Relaxed structures: Pnnm CuSe2(010) on R-3c Al2O3(01-12)

5 cells of CuSe2(010) on 4 of Al2O3(01-12), with [100] along [01-1-1]; the film is strained by +2.2% and +1.7% in the plane and −2.2% along its normal. The learned potential PET-MAD placed the film on the substrate, for up to three pairs of terminations. DFT then relaxed up to 6 Å on each side of the interface, with the rest of the substrate held and the rest of the film rigid, and the same atoms of each slab alone.

The strained slab of Pnnm CuSe2(010) alone (20 Cu and 40 Se atoms), relaxed in r2SCAN+rVV10:
60
Lattice="0 5.1145 0 -18.9962 0 0 0 0 24" pbc="T T F"
Se -14.649 1.849 6.705
Se -3.247 1.849 6.706
Se -18.445 1.852 6.707
Se -10.848 1.851 6.703
Se -7.047 1.857 6.708
Cu -16.544 3.225 7.601
Cu -12.746 3.219 7.599
Cu -8.947 3.227 7.6
Cu -5.142 3.225 7.601
Cu -1.345 3.225 7.599
Se -18.444 4.94 7.936
Se -14.647 4.936 7.935
Se -10.848 4.939 7.932
Se -7.045 4.94 7.936
Se -3.244 4.939 7.934
Se -16.546 2.275 9.842
Se -12.746 2.272 9.842
Se -8.95 2.279 9.841
Se -5.148 2.276 9.842
Se -1.348 2.276 9.839
Cu -18.444 0.681 10.447
Cu -14.645 0.68 10.449
Cu -10.849 0.681 10.443
Cu -7.048 0.684 10.447
Cu -3.246 0.68 10.449
Se -16.544 4.199 11.174
Se -12.743 4.198 11.173
Se -8.944 4.202 11.172
Se -5.144 4.199 11.174
Se -1.344 4.199 11.172
Se -18.44 1.642 12.833
Se -14.64 1.642 12.833
Se -10.841 1.642 12.833
Se -7.042 1.642 12.833
Se -3.243 1.642 12.833
Cu -16.544 3.231 13.568
Cu -12.745 3.231 13.568
Cu -8.945 3.231 13.568
Cu -5.146 3.231 13.568
Cu -1.347 3.231 13.568
Se -18.443 4.828 14.168
Se -14.644 4.828 14.168
Se -10.844 4.828 14.168
Se -7.045 4.828 14.168
Se -3.246 4.828 14.168
Se -16.544 2.386 16.07
Se -12.745 2.386 16.07
Se -8.945 2.386 16.07
Se -5.146 2.386 16.07
Se -1.347 2.386 16.07
Cu -18.447 0.67 16.401
Cu -14.648 0.67 16.401
Cu -10.848 0.67 16.401
Cu -7.049 0.67 16.401
Cu -3.25 0.67 16.401
Se -16.548 4.414 17.297
Se -12.749 4.414 17.297
Se -8.95 4.414 17.297
Se -5.151 4.414 17.297
Se -1.351 4.414 17.297
